Relaxed structures: Aea2 Si2CN4(100) on Pmc21 ScAlN2(110) [wurtzite (10-10)]

2 cells of Si2CN4(100) on 2 of ScAlN2(110), with [001] along [001]; the film is strained by +2.0% and −2.6% in the plane and +1.1% along its normal. The learned potential PET-MAD placed the film on the substrate, for up to three pairs of terminations. DFT then relaxed up to 6 Å on each side of the interface, with the rest of the substrate held and the rest of the film rigid, and the same atoms of each slab alone.

The interface (28 Al, 14 C, 112 N, 28 Sc and 28 Si atoms), relaxed in r2SCAN+rVV10:
210
Lattice="4.9339 0 0 0 13.5687 0 0 0 51.2" pbc="T T F"
Sc 2.516 4.677 6.865
Sc 2.516 11.462 6.865
N 4.404 1.122 6.982
N 4.497 4.73 7.024
N 4.404 7.907 6.982
N 4.497 11.514 7.024
Al 2.668 1.223 7.346
Al 2.668 8.007 7.346
Al 0.035 6.357 7.83
N 1.935 6.409 7.797
Al 0.035 13.141 7.83
N 1.935 13.193 7.797
Sc 4.923 2.88 7.855
Sc 4.923 9.665 7.855
N 2.164 2.896 7.959
N 2.164 9.681 7.959
Sc 2.455 6.293 9.825
N 4.607 6.376 9.793
Sc 2.455 13.078 9.825
N 4.607 13.16 9.793
N 4.436 2.754 9.883
Al 2.566 2.873 9.877
N 4.436 9.538 9.883
Al 2.566 9.657 9.877
N 1.969 1.298 10.687
N 1.969 8.082 10.687
Al 0.078 1.21 10.757
N 2.157 4.477 10.844
Sc 4.924 4.517 10.799
Al 0.078 7.995 10.757
N 2.157 11.261 10.844
Sc 4.924 11.301 10.799
Sc 2.464 1.184 12.684
N 4.626 1.225 12.661
Al 2.559 4.495 12.73
Sc 2.464 7.968 12.684
N 4.626 8.01 12.661
Al 2.559 11.279 12.73
N 4.437 4.391 12.788
N 4.437 11.176 12.788
N 1.97 2.951 13.597
N 1.97 9.735 13.597
Al 0.092 2.847 13.655
N 2.159 6.117 13.724
Sc 4.931 6.158 13.701
Al 0.092 9.631 13.655
N 2.159 12.901 13.724
Sc 4.931 12.943 13.701
Sc 2.464 2.81 15.581
N 4.626 2.852 15.557
Al 2.559 6.121 15.626
Sc 2.464 9.594 15.581
N 4.626 9.636 15.557
Al 2.559 12.906 15.626
N 4.437 6.018 15.684
N 4.437 12.802 15.684
N 1.97 4.577 16.493
N 1.97 11.361 16.493
N 2.159 0.959 16.62
Sc 4.931 1 16.597
Al 0.092 4.473 16.552
N 2.159 7.743 16.62
Sc 4.931 7.785 16.597
Al 0.092 11.258 16.552
Al 2.559 0.963 18.523
Sc 2.464 4.436 18.477
N 4.626 4.478 18.454
Al 2.559 7.748 18.523
Sc 2.464 11.221 18.477
N 4.626 11.262 18.454
N 4.437 0.86 18.581
N 4.437 7.644 18.581
Al 0.092 6.1 19.448
N 1.97 6.203 19.39
Al 0.092 12.884 19.448
N 1.97 12.988 19.39
N 2.159 2.585 19.517
Sc 4.931 2.627 19.493
N 2.159 9.37 19.517
Sc 4.931 9.411 19.493
N 4.611 6.101 21.344
Al 2.525 2.576 21.405
Sc 2.43 6.044 21.381
Al 2.589 9.388 21.389
Sc 2.451 12.847 21.406
N 4.622 12.873 21.356
N 4.408 2.502 21.471
N 4.47 9.316 21.466
N 2.004 7.845 22.221
Al 0.06 0.946 22.324
N 1.942 1.048 22.297
Al 0.129 7.741 22.273
N 2.064 4.159 22.374
Sc 4.858 4.269 22.402
N 2.19 10.949 22.443
Sc 0.028 11.059 22.421
N 4.712 7.829 24.143
N 4.534 0.982 24.192
Sc 2.531 7.766 24.189
Sc 2.359 0.993 24.312
Al 2.385 4.329 24.257
Al 2.627 11.093 24.324
N 4.239 4.242 24.398
N 4.525 10.966 24.46
N 1.984 5.987 24.907
N 2.042 12.713 24.998
Al 4.682 2.625 25.135
Al 0.298 9.374 25.131
N 1.567 2.855 25.319
Sc 0.011 6.055 25.274
Sc 0.045 12.791 25.319
N 2.206 9.532 25.429
N 3.655 2.318 26.762
N 4.719 8.955 26.843
Si 2.018 2.753 26.943
Si 3.081 9.465 26.937
N 0.507 6.356 27.522
N 4.195 13.21 27.492
N 3.056 11.075 27.646
C 3.578 12.147 27.622
N 1.788 4.3 27.747
C 1.19 5.33 27.678
Si 0.736 8.06 27.946
Si 4.27 1.332 27.952
N 1.037 1.667 28.006
N 2.414 8.424 28.13
N 3.328 1.545 29.435
N 0.146 8.271 29.531
Si 1.627 1.25 29.562
Si 3.374 8.01 29.571
N 2.978 6.383 29.859
N 1.408 13.183 29.905
C 1.127 12.022 30.027
C 3.383 5.272 30.104
N 0.803 10.865 30.126
N 3.742 4.151 30.327
Si 1.114 9.271 30.614
Si 3.918 2.517 30.699
N 0.674 2.137 30.772
N 2.808 8.981 30.841
N 2.973 2.216 32.178
N 0.505 9 32.178
Si 1.293 2.592 32.288
Si 3.76 9.376 32.288
N 1.054 4.229 32.536
N 3.521 11.013 32.536
C 1.08 5.368 32.875
C 3.547 12.153 32.875
N 1.04 6.511 33.206
N 3.506 13.296 33.206
Si 3.76 1.363 33.445
Si 1.293 8.147 33.445
N 0.506 1.74 33.557
N 2.973 8.524 33.557
N 2.97 1.748 34.928
N 0.503 8.532 34.928
Si 1.293 1.369 35.044
Si 3.76 8.153 35.044
N 3.508 6.517 35.284
N 1.041 13.301 35.284
C 3.541 5.374 35.615
C 1.074 12.159 35.615
N 3.515 4.237 35.965
N 1.048 11.021 35.965
Si 3.756 2.598 36.198
Si 1.29 9.382 36.198
N 0.501 2.223 36.31
N 2.968 9.007 36.31
N 2.973 2.216 37.684
N 0.505 9 37.684
Si 1.293 2.592 37.795
Si 3.76 9.376 37.795
N 1.054 4.229 38.042
N 3.521 11.013 38.042
C 1.08 5.368 38.382
C 3.547 12.153 38.382
N 1.04 6.511 38.712
N 3.506 13.296 38.712
Si 3.76 1.363 38.952
Si 1.293 8.147 38.952
N 0.506 1.74 39.063
N 2.973 8.524 39.063
N 2.962 1.81 40.417
N 0.495 8.594 40.417
Si 1.29 1.383 40.564
Si 3.757 8.168 40.564
N 3.575 6.503 40.883
N 1.108 13.288 40.883
C 3.54 5.381 41.305
C 1.073 12.165 41.305
N 3.454 4.259 41.745
N 0.987 11.043 41.745
N 0.503 2.257 41.823
Si 3.737 2.588 41.757
N 2.97 9.041 41.823
Si 1.27 9.372 41.757
N 2.941 1.877 43.154
N 0.474 8.661 43.154
Si 1.24 2.157 43.429
Si 3.707 8.941 43.429
Si 3.893 0.727 43.968
Si 1.426 7.511 43.968
N 1.128 3.722 44.123
N 3.595 10.506 44.123
C 0.925 4.89 44.157
N 0.617 6.075 44.211
C 3.392 11.675 44.157
N 3.084 12.86 44.211
N 0.495 0.99 44.344
N 2.962 7.774 44.344

The strained slab of Aea2 Si2CN4(100) alone (14 C, 56 N and 28 Si atoms), relaxed in r2SCAN+rVV10:
98
Lattice="4.9339 0 0 0 13.5687 0 0 0 30.72" pbc="T T F"
N 2.955 2.954 6.628
N 0.488 9.739 6.627
N 0.638 4.664 6.735
N 3.104 11.447 6.729
N 3.582 0.242 6.83
C 0.913 5.853 6.8
N 1.115 7.027 6.83
C 3.379 12.637 6.796
Si 1.418 3.225 6.995
Si 3.885 10.009 6.993
Si 3.702 1.794 7.551
Si 1.235 8.58 7.551
N 0.473 2.08 7.827
N 2.94 8.865 7.826
Si 1.266 1.357 9.219
N 2.965 1.69 9.155
N 3.435 6.472 9.218
Si 3.733 8.142 9.218
N 0.498 8.475 9.155
N 0.968 13.257 9.219
C 3.532 5.352 9.669
C 1.065 12.136 9.67
N 3.578 4.229 10.095
N 1.111 11.013 10.096
Si 3.752 2.563 10.415
Si 1.285 9.347 10.416
N 0.493 2.136 10.559
N 2.961 8.92 10.559
N 2.968 2.202 11.916
N 0.501 8.987 11.916
Si 1.289 2.578 12.027
Si 3.756 9.363 12.027
N 1.049 4.215 12.274
N 3.516 10.999 12.274
C 1.075 5.355 12.613
C 3.542 12.139 12.613
N 1.035 6.498 12.944
N 3.502 13.282 12.944
Si 3.756 1.349 13.183
Si 1.289 8.134 13.183
N 0.501 1.726 13.295
N 2.968 8.511 13.295
N 2.966 1.734 14.666
N 0.499 8.519 14.666
Si 1.288 1.356 14.782
Si 3.755 8.14 14.782
N 3.503 6.503 15.022
N 1.036 13.287 15.022
C 3.537 5.361 15.353
C 1.07 12.145 15.353
N 3.511 4.223 15.704
N 1.044 11.008 15.704
Si 3.752 2.584 15.936
Si 1.285 9.369 15.936
N 0.497 2.209 16.048
N 2.964 8.994 16.048
N 2.968 2.202 17.422
N 0.501 8.987 17.422
Si 1.289 2.578 17.533
Si 3.756 9.363 17.533
N 1.049 4.215 17.78
N 3.516 10.999 17.78
C 1.075 5.355 18.12
C 3.542 12.139 18.12
N 1.035 6.498 18.451
N 3.502 13.282 18.451
Si 3.756 1.349 18.69
Si 1.289 8.134 18.69
N 0.501 1.726 18.802
N 2.968 8.511 18.802
N 2.958 1.796 20.156
N 0.491 8.581 20.156
Si 1.285 1.37 20.302
Si 3.752 8.154 20.302
N 3.57 6.49 20.621
N 1.103 13.274 20.621
C 3.535 5.367 21.044
C 1.069 12.152 21.044
Si 3.733 2.574 21.495
N 3.449 4.246 21.483
Si 1.266 9.359 21.495
N 0.982 11.03 21.483
N 0.499 2.244 21.561
N 2.966 9.028 21.561
N 2.937 1.863 22.893
N 0.47 8.647 22.893
Si 1.235 2.143 23.167
Si 3.702 8.928 23.167
Si 3.889 0.713 23.706
Si 1.421 7.497 23.706
N 1.123 3.708 23.862
C 0.921 4.877 23.896
N 0.613 6.062 23.949
N 3.59 10.493 23.862
C 3.388 11.661 23.896
N 3.08 12.846 23.949
N 0.491 0.976 24.082
N 2.958 7.761 24.082
